Relaxed structures: P42/mnm Bi2MgO6(110) on F-43m BAs(110)

1 cell of Bi2MgO6(110) on 4 of BAs(110), with [1-10] along [1-10]; the film is strained by −0.9% and −2.1% in the plane and +1.0% along its normal. The learned potential PET-MAD placed the film on the substrate, for up to three pairs of terminations. DFT then relaxed up to 6 Å on each side of the interface, with the rest of the substrate held and the rest of the film rigid, and the same atoms of each slab alone.

The interface (56 As, 56 B, 28 Bi, 14 Mg and 84 O atoms), relaxed in r2SCAN+rVV10:
238
Lattice="6.7606 0 0 0 9.5609 0 0 0 60.48" pbc="T T F"
As 3.377 1.116 6.697
As 6.757 1.116 6.697
As 3.377 5.897 6.697
As 6.757 5.897 6.697
B 1.687 2.119 7.224
B 5.068 2.119 7.224
B 1.687 6.899 7.224
B 5.068 6.899 7.224
As 1.69 3.611 8.538
As 5.07 3.611 8.538
B 3.379 4.776 8.523
B 6.76 4.776 8.523
As 1.69 8.392 8.538
As 5.07 8.392 8.538
B 3.379 9.556 8.523
B 6.76 9.556 8.523
As 0.003 1.188 10.224
As 3.383 1.188 10.224
B 1.693 2.383 10.241
B 5.073 2.383 10.241
As 0.003 5.969 10.224
As 3.383 5.969 10.224
B 1.693 7.164 10.241
B 5.073 7.164 10.241
B 0 0 11.916
B 3.38 0 11.916
As 1.69 3.585 11.916
As 5.07 3.585 11.916
B 0 4.78 11.916
B 3.38 4.78 11.916
As 1.69 8.366 11.916
As 5.07 8.366 11.916
As 0 1.195 13.606
As 3.38 1.195 13.606
B 1.69 2.39 13.606
B 5.07 2.39 13.606
As 0 5.976 13.606
As 3.38 5.976 13.606
B 1.69 7.171 13.606
B 5.07 7.171 13.606
B 0 0 15.297
B 3.38 0 15.297
As 1.69 3.585 15.297
As 5.07 3.585 15.297
B 0 4.78 15.297
B 3.38 4.78 15.297
As 1.69 8.366 15.297
As 5.07 8.366 15.297
As 0 1.195 16.987
As 3.38 1.195 16.987
B 1.69 2.39 16.987
B 5.07 2.39 16.987
As 0 5.976 16.987
As 3.38 5.976 16.987
B 1.69 7.171 16.987
B 5.07 7.171 16.987
B 0 0 18.677
B 3.38 0 18.677
As 1.69 3.585 18.677
As 5.07 3.585 18.677
B 0 4.78 18.677
B 3.38 4.78 18.677
As 1.69 8.366 18.677
As 5.07 8.366 18.677
As 0 1.195 20.367
As 3.38 1.195 20.367
B 1.69 2.39 20.367
B 5.07 2.39 20.367
As 0 5.976 20.367
As 3.38 5.976 20.367
B 1.69 7.171 20.367
B 5.07 7.171 20.367
B 0 0 22.057
B 3.38 0 22.057
As 1.69 3.585 22.057
As 5.07 3.585 22.057
B 0 4.78 22.057
B 3.38 4.78 22.057
As 1.69 8.366 22.057
As 5.07 8.366 22.057
As 0 1.195 23.747
As 3.38 1.195 23.747
B 1.69 2.39 23.747
B 5.07 2.39 23.747
As 0 5.976 23.747
As 3.38 5.976 23.747
B 1.69 7.171 23.747
B 5.07 7.171 23.747
B 3.381 0.014 25.443
As 5.069 3.574 25.433
B 6.756 4.764 25.411
As 1.695 8.386 25.425
As 5.065 8.39 25.412
B 6.76 0.01 25.456
As 1.692 3.574 25.45
B 3.384 4.771 25.45
As 6.746 6.02 27.007
As 3.397 1.194 27.136
As 3.391 5.984 27.119
B 1.702 7.173 27.1
B 5.055 7.2 27.094
As 6.755 1.179 27.176
B 1.684 2.369 27.168
B 5.078 2.42 27.175
As 1.681 8.364 28.742
As 5.056 8.371 28.738
As 1.683 3.643 28.793
As 5.086 3.582 28.849
B 6.686 5.042 28.821
B 3.366 0.055 29.005
B 3.416 4.989 29.03
B 0.007 9.528 29.027
O 6.754 5.931 29.784
O 3.407 0.889 30.045
O 3.409 5.692 30.145
O 0.068 0.557 30.229
O 1.517 2.938 30.349
Mg 0.774 1.711 31.747
Bi 1.265 8.05 31.699
Mg 4.452 6.479 31.774
O 5.928 7.794 31.806
O 3.328 8.064 31.796
Bi 4.81 9.55 31.772
Bi 4.032 3.261 31.919
Bi 0.732 4.827 31.88
O 5.392 4.81 31.993
O 5.628 1.982 32.07
O 1.104 0.148 32.963
O 1.302 3.145 33.114
O 1.287 6.487 33.091
O 4.484 0.113 33.877
O 4.369 6.439 33.862
O 4.211 3.246 33.996
O 6.545 4.849 35.014
O 6.521 8.009 35.127
Bi 1.045 0.068 35.193
Mg 4.463 1.665 35.244
O 6.497 1.69 35.175
Bi 1.14 3.257 35.221
Bi 4.46 4.857 35.245
Mg 1.077 6.452 35.19
O 2.354 8.038 35.19
Bi 4.428 8.066 35.201
O 2.427 1.608 35.266
O 2.368 4.911 35.288
O 4.468 0.092 36.546
O 4.469 3.252 36.545
O 4.469 6.453 36.575
O 1.086 0.091 37.322
O 1.091 3.253 37.321
O 1.089 6.453 37.293
Bi 4.47 0.07 38.656
Mg 1.089 1.672 38.657
O 3.12 1.672 38.656
O 5.818 1.673 38.656
Bi 4.468 3.274 38.657
Bi 1.089 4.852 38.657
O 3.169 4.882 38.654
O 5.769 4.881 38.653
Mg 4.469 6.453 38.657
O 3.169 8.024 38.66
O 5.768 8.023 38.659
Bi 1.089 8.054 38.657
O 1.088 0.092 39.992
O 1.089 3.252 39.991
O 1.089 6.453 40.021
O 4.469 6.453 40.739
O 4.467 0.091 40.768
O 4.471 3.253 40.767
Bi 1.09 0.07 42.102
O 2.438 1.673 42.101
Mg 4.469 1.672 42.102
O 6.5 1.672 42.102
Bi 1.087 3.274 42.102
O 2.389 4.881 42.099
Bi 4.469 4.852 42.102
O 6.55 4.882 42.099
Mg 1.089 6.453 42.102
O 2.388 8.023 42.104
O 6.55 8.024 42.105
Bi 4.469 8.054 42.103
O 4.468 0.092 43.437
O 4.469 3.252 43.436
O 4.469 6.453 43.466
O 1.086 0.091 44.213
O 1.091 3.253 44.213
O 1.089 6.453 44.184
Bi 4.47 0.07 45.547
Mg 1.089 1.672 45.548
O 3.12 1.672 45.547
O 5.818 1.673 45.547
Bi 4.468 3.274 45.548
Bi 1.089 4.852 45.548
O 3.169 4.882 45.545
O 5.769 4.881 45.544
Mg 4.469 6.453 45.548
O 5.768 8.023 45.55
Bi 1.089 8.054 45.548
O 3.169 8.024 45.551
O 1.088 0.092 46.883
O 1.089 3.252 46.882
O 1.089 6.453 46.912
O 4.469 6.453 47.63
O 4.467 0.091 47.659
O 4.471 3.253 47.658
Mg 4.466 1.672 48.931
Bi 4.469 4.858 48.946
Bi 4.47 8.047 48.945
Bi 1.089 0.07 49.015
O 2.442 1.672 48.976
O 6.493 1.671 48.979
Bi 1.086 3.273 49.016
O 2.402 4.895 49.014
O 6.535 4.898 49.019
O 2.402 8.006 49.019
O 6.536 8.006 49.021
Mg 1.089 6.451 49.054
O 4.465 0.122 50.297
O 4.467 3.221 50.298
O 4.463 6.453 50.326
O 1.089 0.079 51.113
O 1.091 3.262 51.115
O 1.099 6.451 51.19
Bi 4.477 0.051 52.323
Bi 4.468 3.294 52.326
Mg 4.468 6.453 52.304
Mg 1.089 1.673 52.564
Bi 1.09 4.84 52.597
O 3.222 4.899 52.606
O 5.718 4.898 52.599
O 3.226 8.013 52.623
O 5.721 8.004 52.592
Bi 1.094 8.066 52.596
O 3.163 1.67 52.712
O 5.779 1.676 52.716
O 1.071 0.087 53.783
O 1.088 3.258 53.787
O 1.089 6.453 53.894

The strained slab of P42/mnm Bi2MgO6(110) alone (28 Bi, 14 Mg and 84 O atoms), relaxed in r2SCAN+rVV10:
126
Lattice="6.7606 0 0 0 9.5609 0 0 0 38.4" pbc="T T F"
O 1.106 6.398 7.386
O 1.088 0.053 7.529
O 1.09 3.183 7.529
O 3.195 1.617 8.621
O 5.818 1.619 8.651
Bi 1.122 4.782 8.683
O 3.256 4.835 8.673
Bi 1.123 8.015 8.683
O 3.256 7.963 8.673
Mg 1.127 1.618 8.774
O 5.755 4.846 8.76
O 5.756 7.951 8.76
Bi 4.504 3.24 8.976
Mg 4.493 6.399 8.99
Bi 4.506 9.557 8.976
O 1.153 6.399 10.095
O 1.144 0.02 10.203
O 1.145 3.216 10.204
O 4.481 0.064 11.004
O 4.481 3.172 11.004
O 4.481 6.399 10.974
Mg 1.119 6.399 12.222
Bi 1.12 0.017 12.282
O 2.472 1.618 12.344
O 6.524 1.618 12.318
Bi 1.121 3.219 12.282
O 2.432 4.845 12.31
O 6.562 4.842 12.286
O 2.432 7.953 12.311
O 6.562 7.955 12.286
Mg 4.497 1.618 12.369
Bi 4.497 4.803 12.352
Bi 4.497 7.994 12.352
O 4.497 0.037 13.643
O 4.497 3.198 13.643
O 4.497 6.399 13.673
O 1.115 0.037 14.419
O 1.12 3.199 14.419
O 1.117 6.398 14.39
Bi 4.499 0.016 15.754
Mg 1.117 1.618 15.754
O 3.148 1.617 15.753
O 5.847 1.619 15.753
Bi 4.496 3.22 15.754
Bi 1.117 4.797 15.754
O 3.198 4.828 15.751
O 5.798 4.827 15.751
Mg 4.497 6.399 15.754
Bi 1.117 8 15.754
O 3.198 7.97 15.757
O 5.796 7.969 15.756
O 1.116 0.037 17.089
O 1.117 3.198 17.088
O 1.117 6.399 17.118
O 4.498 6.398 17.836
O 4.495 0.037 17.865
O 4.5 3.199 17.864
Bi 1.118 0.016 19.199
O 2.466 1.619 19.199
Mg 4.498 1.618 19.2
O 6.529 1.617 19.199
Bi 1.116 3.22 19.2
O 2.417 4.827 19.196
Bi 4.498 4.797 19.2
O 6.578 4.828 19.197
Mg 1.117 6.399 19.2
O 2.416 7.969 19.201
Bi 4.497 8 19.2
O 6.578 7.97 19.203
O 4.497 0.037 20.535
O 4.497 3.198 20.534
O 4.497 6.399 20.564
O 1.115 0.037 21.31
O 1.12 3.199 21.31
O 1.117 6.398 21.281
Bi 4.499 0.016 22.645
Mg 1.117 1.618 22.645
O 3.148 1.617 22.645
O 5.847 1.619 22.644
Bi 4.496 3.22 22.645
Bi 1.117 4.797 22.645
O 3.198 4.828 22.642
O 5.798 4.827 22.642
Mg 4.497 6.399 22.645
Bi 1.117 8 22.645
O 3.198 7.97 22.648
O 5.796 7.969 22.647
O 1.116 0.037 23.98
O 1.117 3.198 23.979
O 1.117 6.399 24.009
O 4.498 6.398 24.727
O 4.495 0.037 24.756
O 4.5 3.199 24.755
Mg 4.495 1.618 26.028
Bi 4.497 4.804 26.043
Bi 4.498 7.993 26.043
Bi 1.117 0.016 26.112
O 2.47 1.618 26.074
O 6.522 1.617 26.077
Bi 1.114 3.219 26.113
O 2.43 4.84 26.112
O 6.564 4.844 26.116
O 2.43 7.952 26.116
O 6.565 7.952 26.118
Mg 1.117 6.397 26.151
O 4.494 0.068 27.394
O 4.495 3.167 27.395
O 4.492 6.399 27.423
O 1.118 0.025 28.211
O 1.119 3.208 28.212
O 1.127 6.397 28.288
Bi 4.497 3.24 29.423
Mg 4.497 6.399 29.401
Bi 4.506 9.558 29.421
Mg 1.118 1.619 29.661
Bi 1.118 4.786 29.694
O 3.251 4.845 29.703
O 5.746 4.844 29.697
O 5.749 7.95 29.689
Bi 1.122 8.012 29.694
O 3.255 7.958 29.721
O 3.191 1.615 29.81
O 5.808 1.622 29.813
O 1.099 0.033 30.88
O 1.116 3.204 30.884
O 1.118 6.399 30.991
